Relaxed structures from a DFT study of HfCp(NMe2)3 adsorbed on TiN(111), with a full layer of O in the places of the next N, and H on one O in three

They can include metastable forms and reference structures, such as a clean host or a free molecule. Learned potentials proposed many of the starting structures, and made any amorphous part.

A slab (C11H30HfN66O42Ti84), relaxed in r2SCAN+rVV10 with the first 84 atoms held:
234
Lattice="13.6884 0 0 -6.8442 11.8545 0 0 0 34" pbc="T T F"
O 4.563 0 5
O 1.629 0.565 5
O 12.385 1.129 5
O 9.452 1.694 5
O 6.518 2.258 5
O 3.585 2.822 5
O 0.652 3.387 5
O -2.281 3.951 5
O 8.474 4.516 5
O 5.541 5.08 5
O 2.607 5.645 5
O -0.326 6.21 5
O -3.259 6.774 5
O 7.496 7.338 5
O 4.563 7.903 5
O 1.63 8.467 5
O -1.304 9.032 5
O -4.237 9.597 5
O 6.518 10.161 5
O 3.585 10.726 5
O 0.652 11.29 5
Ti 9.126 0 5.95
Ti 6.192 0.565 5.95
Ti 3.259 1.129 5.95
Ti 0.326 1.694 5.95
Ti 11.081 2.258 5.95
Ti 8.148 2.822 5.95
Ti 5.215 3.387 5.95
Ti 2.281 3.951 5.95
Ti -0.652 4.516 5.95
Ti 10.103 5.08 5.95
Ti 7.17 5.645 5.95
Ti 4.237 6.21 5.95
Ti 1.304 6.774 5.95
Ti -1.63 7.338 5.95
Ti -4.563 7.903 5.95
Ti 6.192 8.467 5.95
Ti 3.259 9.032 5.95
Ti 0.326 9.597 5.95
Ti -2.607 10.161 5.95
Ti -5.541 10.726 5.95
Ti 5.215 11.29 5.95
N 0 0 7.17
N 10.755 0.565 7.17
N 7.822 1.129 7.17
N 4.889 1.694 7.17
N 1.956 2.258 7.17
N -0.978 2.822 7.17
N 9.777 3.387 7.17
N 6.844 3.951 7.17
N 3.911 4.516 7.17
N 0.978 5.08 7.17
N -1.956 5.645 7.17
N 8.8 6.21 7.17
N 5.867 6.774 7.17
N 2.933 7.338 7.17
N 0 7.903 7.17
N -2.933 8.467 7.17
N 7.822 9.032 7.17
N 4.889 9.597 7.17
N 1.956 10.161 7.17
N -0.978 10.726 7.17
N -3.911 11.29 7.17
Ti 4.563 0 8.389
Ti 1.629 0.565 8.389
Ti 12.385 1.129 8.389
Ti 9.452 1.694 8.389
Ti 6.518 2.258 8.389
Ti 3.585 2.822 8.389
Ti 0.652 3.387 8.389
Ti -2.281 3.951 8.389
Ti 8.474 4.516 8.389
Ti 5.541 5.08 8.389
Ti 2.607 5.645 8.389
Ti -0.326 6.21 8.389
Ti -3.259 6.774 8.389
Ti 7.496 7.338 8.389
Ti 4.563 7.903 8.389
Ti 1.63 8.467 8.389
Ti -1.304 9.032 8.389
Ti -4.237 9.597 8.389
Ti 6.518 10.161 8.389
Ti 3.585 10.726 8.389
Ti 0.652 11.29 8.389
N 9.126 0.002 9.609
N 6.196 0.561 9.617
N 3.261 1.124 9.612
N 0.325 1.697 9.611
N 11.088 2.258 9.613
N 8.149 2.818 9.611
N 5.217 3.38 9.616
N 2.29 3.953 9.611
N -0.65 4.513 9.612
N 10.1 5.084 9.612
N 7.175 5.644 9.612
N 4.241 6.204 9.612
N 1.301 6.78 9.612
N -1.625 7.34 9.611
N -4.555 7.904 9.615
N 6.194 8.464 9.609
N 3.262 9.034 9.616
N 0.325 9.598 9.616
N -2.605 10.163 9.62
N -5.531 10.725 9.613
N 5.216 11.282 9.608
Ti 10.765 0.556 10.824
Ti 4.888 1.676 10.85
Ti 1.96 2.262 10.829
Ti 9.783 3.389 10.827
Ti 6.851 3.96 10.825
Ti 3.926 4.506 10.849
Ti 0.988 5.077 10.825
Ti -1.96 5.641 10.827
Ti 8.803 6.217 10.842
Ti 5.872 6.769 10.841
Ti 2.947 7.326 10.818
Ti -2.925 8.469 10.846
Ti 7.816 9.026 10.824
Ti 1.957 10.162 10.832
Ti -0.981 10.727 10.841
Ti -6.839 11.852 10.823
Ti 7.824 1.121 10.854
Ti -0.973 2.825 10.853
Ti 0.002 7.917 10.864
Ti 4.9 9.589 10.852
Ti -3.896 11.284 10.866
N 9.448 1.689 12.049
N -0.321 6.213 12.05
N 1.642 0.559 12.054
N 12.392 1.139 12.061
N 6.527 2.245 12.06
N 3.591 2.84 12.065
N 0.644 3.382 12.065
N -2.268 3.942 12.063
N 8.478 4.511 12.069
N 5.531 5.071 12.069
N 2.61 5.647 12.069
N -3.26 6.772 12.071
N 7.52 7.327 12.07
N 4.563 7.917 12.069
N 1.629 8.464 12.057
N -1.298 9.035 12.07
N -4.214 9.608 12.078
N 6.502 10.151 12.056
N 3.588 10.722 12.065
N 0.655 11.281 12.07
N -2.276 11.843 12.093
Ti 3.283 1.213 13.226
Ti 0.395 1.636 13.243
Ti 11.005 2.232 13.24
Ti 5.279 3.325 13.247
Ti 2.206 3.924 13.245
Ti -0.634 4.597 13.244
Ti 10.167 5.028 13.236
Ti 7.095 5.609 13.244
Ti 4.253 6.294 13.243
Ti 6.263 8.407 13.241
Ti 3.172 9.017 13.249
Ti -5.632 10.692 13.214
Ti 5.231 11.366 13.236
Ti 6.179 0.547 13.278
Ti 8.157 2.837 13.285
Ti 1.319 6.762 13.281
Ti -1.653 7.323 13.262
Ti -4.526 7.987 13.255
Ti 0.328 9.63 13.282
Ti -2.511 10.124 13.284
Ti 2.311 11.836 13.259
O 7.841 1.127 14.237
O -0.001 7.89 14.227
O 10.766 0.56 14.261
O 4.893 1.688 14.294
O 1.963 2.253 14.271
O 9.78 3.382 14.272
O 6.858 3.941 14.274
O 0.986 5.087 14.272
O -1.952 5.639 14.269
O 5.873 6.768 14.27
O 2.933 7.337 14.268
O -2.913 8.456 14.305
O 7.837 9.036 14.27
O 1.972 10.169 14.299
O -3.969 11.309 14.326
O -6.835 11.852 14.264
O -0.971 2.818 14.374
O 3.916 4.516 14.378
O 8.804 6.205 14.379
O 4.898 9.592 14.375
O -0.864 10.688 14.674
H -0.964 2.806 15.336
H 3.906 4.533 15.339
H 8.784 6.183 15.34
H 4.933 9.587 15.335
H -4.203 11.398 15.255
H 7.5 0.644 15.652
H -0.365 8.398 15.652
H 3.991 0.677 16.056
H -3.483 9.841 16.141
H 9.539 1.059 16.292
H 1.239 7.037 16.366
H 1.758 8.719 16.411
H -0.951 6.422 16.534
H 6.197 2.226 16.62
H 7.904 2.661 16.564
H 2.393 11.202 16.588
N 7.525 0.589 16.709
H -2.253 7.595 16.714
N -0.316 8.427 16.705
C 4.044 0 16.898
C 8.981 0.356 16.913
C 1.098 7.99 16.881
C -3.117 10.47 16.942
C 7.177 1.993 17.035
Hf -0.676 10.65 16.979
C -1.253 7.334 17.057
H 1.352 7.888 17.93
H 9.256 0.482 17.956
H 7.179 2.162 18.113
H -1.261 7.149 18.131
C 4.585 0.354 18.159
C -2.769 9.992 18.229
H 4.932 1.335 18.441
H -2.875 8.975 18.575
N 0.449 10.369 18.752
C -2.259 11.066 18.979
H 7.663 0.571 19.129
H -0.161 8.37 19.123
C 0.27 9.226 19.629
C 0.837 11.462 19.626
H -1.894 11.014 19.992
H 1.846 11.311 20.038
H 1.224 8.909 20.077
H -0.401 9.468 20.473
H 0.159 11.54 20.494

A slab (C11H30HfN66O42Ti84), relaxed in r2SCAN+rVV10 with the first 84 atoms held:
234
Lattice="13.6884 0 0 -6.8442 11.8545 0 0 0 34" pbc="T T F"
O 4.563 0 5
O 1.629 0.565 5
O 12.385 1.129 5
O 9.452 1.694 5
O 6.518 2.258 5
O 3.585 2.822 5
O 0.652 3.387 5
O -2.281 3.951 5
O 8.474 4.516 5
O 5.541 5.08 5
O 2.607 5.645 5
O -0.326 6.21 5
O -3.259 6.774 5
O 7.496 7.338 5
O 4.563 7.903 5
O 1.63 8.467 5
O -1.304 9.032 5
O -4.237 9.597 5
O 6.518 10.161 5
O 3.585 10.726 5
O 0.652 11.29 5
Ti 9.126 0 5.95
Ti 6.192 0.565 5.95
Ti 3.259 1.129 5.95
Ti 0.326 1.694 5.95
Ti 11.081 2.258 5.95
Ti 8.148 2.822 5.95
Ti 5.215 3.387 5.95
Ti 2.281 3.951 5.95
Ti -0.652 4.516 5.95
Ti 10.103 5.08 5.95
Ti 7.17 5.645 5.95
Ti 4.237 6.21 5.95
Ti 1.304 6.774 5.95
Ti -1.63 7.338 5.95
Ti -4.563 7.903 5.95
Ti 6.192 8.467 5.95
Ti 3.259 9.032 5.95
Ti 0.326 9.597 5.95
Ti -2.607 10.161 5.95
Ti -5.541 10.726 5.95
Ti 5.215 11.29 5.95
N 0 0 7.17
N 10.755 0.565 7.17
N 7.822 1.129 7.17
N 4.889 1.694 7.17
N 1.956 2.258 7.17
N -0.978 2.822 7.17
N 9.777 3.387 7.17
N 6.844 3.951 7.17
N 3.911 4.516 7.17
N 0.978 5.08 7.17
N -1.956 5.645 7.17
N 8.8 6.21 7.17
N 5.867 6.774 7.17
N 2.933 7.338 7.17
N 0 7.903 7.17
N -2.933 8.467 7.17
N 7.822 9.032 7.17
N 4.889 9.597 7.17
N 1.956 10.161 7.17
N -0.978 10.726 7.17
N -3.911 11.29 7.17
Ti 4.563 0 8.389
Ti 1.629 0.565 8.389
Ti 12.385 1.129 8.389
Ti 9.452 1.694 8.389
Ti 6.518 2.258 8.389
Ti 3.585 2.822 8.389
Ti 0.652 3.387 8.389
Ti -2.281 3.951 8.389
Ti 8.474 4.516 8.389
Ti 5.541 5.08 8.389
Ti 2.607 5.645 8.389
Ti -0.326 6.21 8.389
Ti -3.259 6.774 8.389
Ti 7.496 7.338 8.389
Ti 4.563 7.903 8.389
Ti 1.63 8.467 8.389
Ti -1.304 9.032 8.389
Ti -4.237 9.597 8.389
Ti 6.518 10.161 8.389
Ti 3.585 10.726 8.389
Ti 0.652 11.29 8.389
N 9.127 0.002 9.61
N 6.198 0.564 9.611
N 3.26 1.124 9.613
N 0.326 1.696 9.613
N 11.088 2.259 9.614
N 8.15 2.82 9.61
N 5.214 3.388 9.614
N 2.288 3.952 9.613
N -0.65 4.512 9.613
N 10.103 5.083 9.614
N 7.179 5.646 9.614
N 4.239 6.205 9.613
N 1.301 6.775 9.612
N -1.623 7.338 9.614
N -4.559 7.901 9.613
N 6.194 8.465 9.61
N 3.266 9.032 9.612
N 0.328 9.593 9.613
N -2.61 10.163 9.614
N -5.537 10.726 9.612
N 5.217 11.285 9.613
Ti 0.006 -0.001 10.837
Ti 10.765 0.559 10.831
Ti 4.89 1.687 10.831
Ti 1.961 2.257 10.836
Ti 9.784 3.391 10.832
Ti 6.851 3.955 10.832
Ti 0.984 5.078 10.834
Ti -1.952 5.641 10.838
Ti 8.808 6.214 10.849
Ti 5.871 6.769 10.836
Ti 2.934 7.336 10.835
Ti -2.924 8.465 10.839
Ti 7.825 9.03 10.835
Ti 4.902 9.589 10.843
Ti 1.966 10.156 10.828
Ti -0.982 10.722 10.83
Ti -3.912 11.287 10.85
Ti 7.827 1.129 10.85
Ti -0.975 2.821 10.857
Ti 3.918 4.514 10.855
Ti 0.005 7.904 10.856
N 1.646 0.553 12.069
N 12.392 1.14 12.068
N 9.45 1.687 12.057
N 6.528 2.251 12.055
N 3.59 2.832 12.068
N 0.644 3.381 12.069
N -2.268 3.942 12.069
N 8.478 4.513 12.074
N 5.533 5.075 12.067
N 2.621 5.634 12.07
N -0.32 6.221 12.07
N -3.269 6.766 12.071
N 7.511 7.324 12.067
N 4.569 7.915 12.064
N 1.622 8.46 12.063
N -1.293 9.021 12.069
N -4.228 9.608 12.07
N 6.508 10.155 12.064
N 3.587 10.726 12.066
N 0.659 11.295 12.054
N -2.277 11.852 12.072
Ti 3.285 1.205 13.246
Ti 0.393 1.633 13.247
Ti 11.006 2.23 13.245
Ti 5.28 3.332 13.238
Ti -0.634 4.597 13.247
Ti 10.165 5.017 13.249
Ti 7.096 5.608 13.248
Ti 4.258 6.292 13.248
Ti 1.372 6.721 13.25
Ti -4.543 7.983 13.248
Ti 6.261 8.41 13.241
Ti 3.182 9.01 13.233
Ti 0.344 9.67 13.231
Ti -2.533 10.114 13.248
Ti -5.619 10.696 13.248
Ti 5.225 11.366 13.234
Ti 6.179 0.556 13.275
Ti 8.154 2.834 13.276
Ti 2.203 3.921 13.251
Ti -1.709 7.311 13.256
Ti 2.298 11.845 13.29
O 10.759 0.557 14.282
O 7.83 1.118 14.284
O 4.901 1.689 14.276
O 1.966 2.253 14.276
O 9.781 3.377 14.287
O 6.85 3.942 14.279
O 0.985 5.078 14.276
O -1.952 5.638 14.276
O 5.876 6.769 14.275
O 2.939 7.347 14.278
O -2.925 8.47 14.277
O 7.826 9.029 14.277
O 1.964 10.165 14.272
O -0.964 10.729 14.292
O 6.843 11.85 14.28
O -0.965 2.822 14.383
O 3.915 4.515 14.38
O 8.805 6.207 14.383
O 0.008 7.9 14.385
O 4.893 9.585 14.366
O -3.908 11.286 14.383
H -0.912 2.858 15.342
H 3.899 4.531 15.341
H 8.812 6.227 15.344
H 0.02 7.878 15.348
H 4.929 9.579 15.327
H -3.931 11.274 15.343
H 7.687 1.128 15.92
H 0.1 10.145 16.25
H 11.213 1.639 16.412
H 2.583 9.206 16.367
H 5.45 11.284 16.35
H 5.537 1.871 16.55
H 8.852 2.962 16.585
H 7.152 3.382 16.561
H 5.778 0.166 16.901
N 7.545 1.334 16.943
C 7.899 2.773 17.078
C 6.089 1.171 17.18
C 1.971 9.43 17.227
C 0.648 9.921 17.159
C 5.042 11.026 17.336
H 4.768 9.969 17.365
C 11.061 1.41 17.473
N 3.901 11.851 17.654
H 10.244 2.05 17.837
H 11.951 1.696 18.05
H 7.948 3.047 18.134
H 5.851 11.178 18.064
H 5.857 1.36 18.231
Hf 1.979 11.772 18.179
C 0.184 10.103 18.491
C 2.334 9.334 18.591
H -0.795 10.458 18.777
H 3.29 9.01 18.976
C 1.226 9.742 19.376
N 8.75 0.914 19.952
H 10.786 1.418 20.114
H 6.707 0.479 20.243
H 1.19 9.784 20.454
C 9.859 1.502 20.679
C 7.541 0.967 20.751
H 9.68 2.566 20.891
H 7.241 2.005 20.954
H 10.008 1 21.646
H 7.677 0.47 21.724

A slab (C11H30HfN66O42Ti84), relaxed in r2SCAN+rVV10 with the first 84 atoms held:
234
Lattice="13.6884 0 0 -6.8442 11.8545 0 0 0 34" pbc="T T F"
O 4.563 0 5
O 1.629 0.565 5
O 12.385 1.129 5
O 9.452 1.694 5
O 6.518 2.258 5
O 3.585 2.822 5
O 0.652 3.387 5
O -2.281 3.951 5
O 8.474 4.516 5
O 5.541 5.08 5
O 2.607 5.645 5
O -0.326 6.21 5
O -3.259 6.774 5
O 7.496 7.338 5
O 4.563 7.903 5
O 1.63 8.467 5
O -1.304 9.032 5
O -4.237 9.597 5
O 6.518 10.161 5
O 3.585 10.726 5
O 0.652 11.29 5
Ti 9.126 0 5.95
Ti 6.192 0.565 5.95
Ti 3.259 1.129 5.95
Ti 0.326 1.694 5.95
Ti 11.081 2.258 5.95
Ti 8.148 2.822 5.95
Ti 5.215 3.387 5.95
Ti 2.281 3.951 5.95
Ti -0.652 4.516 5.95
Ti 10.103 5.08 5.95
Ti 7.17 5.645 5.95
Ti 4.237 6.21 5.95
Ti 1.304 6.774 5.95
Ti -1.63 7.338 5.95
Ti -4.563 7.903 5.95
Ti 6.192 8.467 5.95
Ti 3.259 9.032 5.95
Ti 0.326 9.597 5.95
Ti -2.607 10.161 5.95
Ti -5.541 10.726 5.95
Ti 5.215 11.29 5.95
N 0 0 7.17
N 10.755 0.565 7.17
N 7.822 1.129 7.17
N 4.889 1.694 7.17
N 1.956 2.258 7.17
N -0.978 2.822 7.17
N 9.777 3.387 7.17
N 6.844 3.951 7.17
N 3.911 4.516 7.17
N 0.978 5.08 7.17
N -1.956 5.645 7.17
N 8.8 6.21 7.17
N 5.867 6.774 7.17
N 2.933 7.338 7.17
N 0 7.903 7.17
N -2.933 8.467 7.17
N 7.822 9.032 7.17
N 4.889 9.597 7.17
N 1.956 10.161 7.17
N -0.978 10.726 7.17
N -3.911 11.29 7.17
Ti 4.563 0 8.389
Ti 1.629 0.565 8.389
Ti 12.385 1.129 8.389
Ti 9.452 1.694 8.389
Ti 6.518 2.258 8.389
Ti 3.585 2.822 8.389
Ti 0.652 3.387 8.389
Ti -2.281 3.951 8.389
Ti 8.474 4.516 8.389
Ti 5.541 5.08 8.389
Ti 2.607 5.645 8.389
Ti -0.326 6.21 8.389
Ti -3.259 6.774 8.389
Ti 7.496 7.338 8.389
Ti 4.563 7.903 8.389
Ti 1.63 8.467 8.389
Ti -1.304 9.032 8.389
Ti -4.237 9.597 8.389
Ti 6.518 10.161 8.389
Ti 3.585 10.726 8.389
Ti 0.652 11.29 8.389
N 9.126 0.002 9.614
N 6.199 0.567 9.613
N 3.26 1.128 9.61
N 0.326 1.694 9.616
N 11.089 2.258 9.614
N 8.151 2.819 9.612
N 5.213 3.391 9.615
N 2.29 3.953 9.615
N -0.65 4.511 9.614
N 10.101 5.082 9.612
N 7.174 5.644 9.614
N 4.24 6.209 9.613
N 1.307 6.771 9.612
N -1.621 7.335 9.609
N 9.126 7.899 9.612
N 6.19 8.47 9.616
N 3.262 9.032 9.613
N 0.33 9.59 9.611
N -2.607 10.162 9.607
N -5.536 10.725 9.61
N 5.217 11.285 9.614
Ti 10.764 0.563 10.837
Ti 4.895 1.699 10.829
Ti 1.964 2.265 10.834
Ti 9.785 3.385 10.835
Ti 6.848 3.948 10.839
Ti 3.92 4.524 10.847
Ti 0.982 5.075 10.84
Ti -1.955 5.642 10.838
Ti 5.872 6.773 10.84
Ti 2.938 7.337 10.841
Ti 0.011 7.896 10.842
Ti -2.922 8.458 10.82
Ti 7.821 9.029 10.831
Ti 4.882 9.592 10.847
Ti 1.96 10.161 10.843
Ti -0.963 10.721 10.821
Ti -3.905 11.291 10.847
Ti 6.844 11.847 10.833
Ti 7.823 1.128 10.858
Ti -0.969 2.819 10.857
Ti 8.803 6.209 10.855
N 4.561 0.001 12.048
N -4.241 9.601 12.047
N 1.641 0.554 12.061
N 12.391 1.139 12.07
N 9.445 1.687 12.068
N 6.531 2.249 12.068
N 3.589 2.815 12.077
N 0.644 3.381 12.07
N -2.268 3.94 12.072
N 8.48 4.529 12.07
N 5.528 5.072 12.073
N 2.619 5.633 12.073
N -0.319 6.221 12.064
N -3.268 6.766 12.06
N 7.507 7.327 12.068
N 4.572 7.915 12.073
N 1.62 8.462 12.066
N -1.3 9.033 12.053
N 6.529 10.161 12.076
N 3.604 10.714 12.07
N 0.659 11.301 12.066
Ti 6.121 0.535 13.231
Ti 0.393 1.639 13.241
Ti 8.166 2.906 13.243
Ti 5.274 3.319 13.247
Ti -0.631 4.597 13.249
Ti 10.169 5.027 13.248
Ti 1.363 6.726 13.25
Ti -1.699 7.321 13.223
Ti -4.538 7.975 13.231
Ti 6.267 8.42 13.245
Ti 3.184 9.004 13.25
Ti 0.334 9.668 13.23
Ti -2.609 10.144 13.241
Ti 5.241 11.366 13.248
Ti 2.349 11.795 13.244
Ti 3.259 1.13 13.303
Ti 11.004 2.228 13.254
Ti 2.207 3.916 13.25
Ti 7.089 5.616 13.253
Ti 4.254 6.292 13.254
Ti -5.538 10.725 13.318
O 10.765 0.559 14.276
O 4.891 1.676 14.293
O 1.971 2.25 14.28
O 9.784 3.384 14.277
O 6.847 3.942 14.277
O 0.987 5.074 14.278
O -1.949 5.657 14.284
O 5.875 6.776 14.277
O 2.932 7.337 14.289
O -2.91 8.475 14.268
O 7.842 9.032 14.283
O 1.95 10.159 14.282
O -0.99 10.713 14.295
O -3.886 11.273 14.262
O -6.832 11.844 14.276
O 7.835 1.132 14.377
O -0.971 2.818 14.383
O 3.917 4.513 14.384
O 8.802 6.21 14.384
O -0.016 7.915 14.367
O 4.896 9.593 14.384
H 7.897 1.196 15.333
H -0.965 2.795 15.344
H 3.926 4.513 15.345
H 8.769 6.21 15.347
H -0.139 7.98 15.333
H 4.916 9.589 15.345
H -1.889 10.82 15.844
H -2.662 6.643 16.155
H -4.283 8.774 16.221
H 1.614 8.978 16.331
H 1.151 6.507 16.358
H 3.554 0.767 16.525
H 5.796 1.046 16.526
H 0.085 11.549 16.718
H -0.465 5.993 16.816
H -4.07 11.069 16.807
N -1.95 11.019 16.863
C -3.016 7.144 17.049
C 6.001 0.129 17.087
C 0.38 6.605 17.128
C -3.857 8.281 17.084
C -3.244 11.704 17.114
N -0.022 8 17.297
C 1.156 8.879 17.322
H 0.886 9.89 17.658
H 1.909 8.502 18.024
Hf -1.631 9.035 17.952
H 0.791 6.208 18.066
H 3.522 0.095 18.175
H 6.093 0.347 18.152
C -2.662 6.822 18.383
C -4.028 8.654 18.442
H -2.014 6.015 18.69
H -4.622 9.483 18.798
C -3.292 7.752 19.247
N -1.005 9.789 19.731
H 0.837 8.794 19.92
H -2.852 10.774 20.003
H -3.214 7.776 20.324
C 0.177 9.444 20.493
C -1.926 10.561 20.543
H 0.745 10.34 20.78
H -1.488 11.526 20.832
H -0.091 8.918 21.421
H -2.196 10.031 21.469

A slab (C11H30HfN66O42Ti84), relaxed in r2SCAN+rVV10 with the first 84 atoms held:
234
Lattice="13.6884 0 0 -6.8442 11.8545 0 0 0 34" pbc="T T F"
O 4.563 0 5
O 1.629 0.565 5
O 12.385 1.129 5
O 9.452 1.694 5
O 6.518 2.258 5
O 3.585 2.822 5
O 0.652 3.387 5
O -2.281 3.951 5
O 8.474 4.516 5
O 5.541 5.08 5
O 2.607 5.645 5
O -0.326 6.21 5
O -3.259 6.774 5
O 7.496 7.338 5
O 4.563 7.903 5
O 1.63 8.467 5
O -1.304 9.032 5
O -4.237 9.597 5
O 6.518 10.161 5
O 3.585 10.726 5
O 0.652 11.29 5
Ti 9.126 0 5.95
Ti 6.192 0.565 5.95
Ti 3.259 1.129 5.95
Ti 0.326 1.694 5.95
Ti 11.081 2.258 5.95
Ti 8.148 2.822 5.95
Ti 5.215 3.387 5.95
Ti 2.281 3.951 5.95
Ti -0.652 4.516 5.95
Ti 10.103 5.08 5.95
Ti 7.17 5.645 5.95
Ti 4.237 6.21 5.95
Ti 1.304 6.774 5.95
Ti -1.63 7.338 5.95
Ti -4.563 7.903 5.95
Ti 6.192 8.467 5.95
Ti 3.259 9.032 5.95
Ti 0.326 9.597 5.95
Ti -2.607 10.161 5.95
Ti -5.541 10.726 5.95
Ti 5.215 11.29 5.95
N 0 0 7.17
N 10.755 0.565 7.17
N 7.822 1.129 7.17
N 4.889 1.694 7.17
N 1.956 2.258 7.17
N -0.978 2.822 7.17
N 9.777 3.387 7.17
N 6.844 3.951 7.17
N 3.911 4.516 7.17
N 0.978 5.08 7.17
N -1.956 5.645 7.17
N 8.8 6.21 7.17
N 5.867 6.774 7.17
N 2.933 7.338 7.17
N 0 7.903 7.17
N -2.933 8.467 7.17
N 7.822 9.032 7.17
N 4.889 9.597 7.17
N 1.956 10.161 7.17
N -0.978 10.726 7.17
N -3.911 11.29 7.17
Ti 4.563 0 8.389
Ti 1.629 0.565 8.389
Ti 12.385 1.129 8.389
Ti 9.452 1.694 8.389
Ti 6.518 2.258 8.389
Ti 3.585 2.822 8.389
Ti 0.652 3.387 8.389
Ti -2.281 3.951 8.389
Ti 8.474 4.516 8.389
Ti 5.541 5.08 8.389
Ti 2.607 5.645 8.389
Ti -0.326 6.21 8.389
Ti -3.259 6.774 8.389
Ti 7.496 7.338 8.389
Ti 4.563 7.903 8.389
Ti 1.63 8.467 8.389
Ti -1.304 9.032 8.389
Ti -4.237 9.597 8.389
Ti 6.518 10.161 8.389
Ti 3.585 10.726 8.389
Ti 0.652 11.29 8.389
N 9.125 0.001 9.614
N 6.199 0.565 9.613
N 3.262 1.124 9.612
N 0.325 1.695 9.613
N 11.089 2.258 9.614
N 8.149 2.818 9.613
N 5.213 3.388 9.612
N 2.288 3.951 9.613
N -0.648 4.516 9.61
N 10.104 5.079 9.612
N 7.178 5.644 9.613
N 4.239 6.206 9.613
N 1.302 6.777 9.614
N -1.627 7.339 9.612
N -4.56 7.897 9.613
N 6.193 8.469 9.611
N 3.265 9.032 9.611
N 0.328 9.592 9.613
N -2.607 10.162 9.614
N -5.534 10.725 9.614
N 5.216 11.287 9.61
Ti 0.005 0.003 10.83
Ti 10.762 0.567 10.833
Ti 4.894 1.69 10.833
Ti 1.96 2.254 10.835
Ti -0.97 2.83 10.844
Ti 9.781 3.382 10.836
Ti 6.846 3.95 10.838
Ti 0.985 5.077 10.836
Ti -1.951 5.642 10.835
Ti 8.809 6.204 10.848
Ti 5.878 6.768 10.831
Ti 2.932 7.337 10.831
Ti -0.004 7.901 10.846
Ti -2.929 8.467 10.839
Ti 7.834 9.024 10.831
Ti 1.957 10.154 10.835
Ti -0.97 10.724 10.837
Ti 7.829 1.126 10.855
Ti 3.917 4.516 10.855
Ti 4.894 9.595 10.852
Ti -3.909 11.289 10.856
N 1.643 0.554 12.066
N 12.388 1.123 12.07
N 9.442 1.688 12.066
N 6.532 2.247 12.069
N 3.591 2.834 12.068
N 0.641 3.379 12.065
N -2.267 3.939 12.064
N 8.479 4.529 12.069
N 5.534 5.074 12.066
N 2.618 5.634 12.065
N -0.318 6.222 12.066
N -3.271 6.77 12.068
N 7.501 7.336 12.073
N 4.565 7.909 12.056
N 1.637 8.467 12.074
N -1.285 9.02 12.069
N -4.231 9.606 12.069
N 6.514 10.159 12.057
N 3.596 10.717 12.061
N 0.657 11.299 12.069
N -2.289 11.848 12.067
Ti 3.276 1.212 13.246
Ti 0.386 1.633 13.237
Ti 11.01 2.225 13.236
Ti 5.283 3.332 13.246
Ti 2.2 3.923 13.248
Ti -0.633 4.597 13.245
Ti 10.171 5.024 13.241
Ti 7.091 5.623 13.246
Ti 4.255 6.285 13.233
Ti 1.374 6.726 13.241
Ti -1.708 7.309 13.248
Ti -2.54 10.101 13.243
Ti -5.614 10.694 13.24
Ti 2.344 11.8 13.236
Ti 6.115 0.534 13.25
Ti 8.171 2.905 13.25
Ti -4.555 7.985 13.251
Ti 6.207 8.459 13.269
Ti 3.254 9.033 13.297
Ti 0.354 9.673 13.25
Ti 5.211 11.295 13.298
O 10.764 0.559 14.275
O 4.894 1.691 14.277
O 1.956 2.25 14.278
O 9.789 3.378 14.278
O 6.85 3.952 14.277
O 0.985 5.081 14.273
O -1.95 5.64 14.276
O 5.866 6.776 14.283
O 2.938 7.335 14.271
O -2.931 8.464 14.277
O 7.819 9.032 14.29
O 4.908 9.591 14.306
O 1.967 10.154 14.286
O -0.968 10.721 14.276
O 6.843 11.851 14.271
O 7.825 1.129 14.383
O -0.968 2.823 14.373
O 3.914 4.511 14.38
O 8.806 6.204 14.384
O 0.003 7.898 14.381
O -3.897 11.291 14.378
H 7.796 1.149 15.344
H -0.959 2.843 15.335
H 3.91 4.478 15.34
H 8.853 6.168 15.343
H -0.012 7.884 15.342
H -3.834 11.31 15.337
H 5.373 9.302 16.026
H 4.227 7.307 16.204
H 11.094 1.76 16.269
H 6.566 7.272 16.346
H 2.635 11.755 16.332
H 6.651 11.325 16.451
H -5.389 10.782 16.706
H 1.022 0.656 16.848
H 3.286 8.664 16.798
H 7.482 8.665 16.938
C 4.162 8.047 17
N 5.378 8.897 16.99
C 6.596 8.055 17.107
C -6.144 11.487 17.08
C 11.43 1.533 17.286
H 12.505 1.712 17.366
C 2.87 11.719 17.401
N 11.123 0.154 17.615
H 2.615 10.71 17.743
H 9.07 0.573 17.943
H 10.919 2.224 17.972
H 4.06 7.553 17.966
H 6.634 7.609 18.103
Hf 5.405 10.594 18.479
N -6.418 11.29 18.498
H -4.428 10.923 19.076
H 1.904 0.756 19.191
C -5.277 11.575 19.327
H 2.894 9.154 19.702
H 5.167 7.75 19.99
C 3.829 9.533 20.086
C 5.031 8.792 20.236
H -5.518 11.431 20.38
C 4.069 10.85 20.541
H 3.355 11.659 20.546
C 6.008 9.648 20.779
H 7.034 9.385 20.986
C 5.422 10.925 20.952
H 5.918 11.808 21.327
